Relaxed surfaces of Ta2FN3 (C2/m)

Miller indices refer to the conventional cell with roughly a = 13.0 Å, b = 3.9 Å, c = 6.8 Å, beta = 107.0°. A slab's termination, or an adsorbate's site, needn't be the most stable one. Unless it was free, the lattice is the bulk crystal's, which may come from another functional.

A (001) slab (4 F, 12 N and 8 Ta atoms), relaxed in r2SCAN:
24
Lattice="3.8822 0 0 -1.9411 6.5024 0 0 0 27.7665" pbc="T T F"
F 0 3.654 7.479
N 0 6.186 9.039
Ta 0 4.144 9.284
Ta 0 0.167 9.574
N 0 2.092 9.819
N 1.941 4.414 9.759
N 0 0.075 11.494
N 0 4.217 11.54
Ta 0 2.05 11.832
Ta 1.941 4.509 11.873
N 1.941 2.519 12.249
F 1.941 5.013 13.822
F 0 1.489 13.944
N 0 3.984 15.517
Ta 0 1.994 15.893
Ta 1.941 4.453 15.935
N 1.941 2.285 16.226
N 1.941 6.427 16.273
N 1.941 4.411 17.948
N 0 2.088 18.008
Ta 1.941 6.336 18.192
Ta 1.941 2.359 18.482
N 1.941 0.316 18.727
F 1.941 2.848 20.288
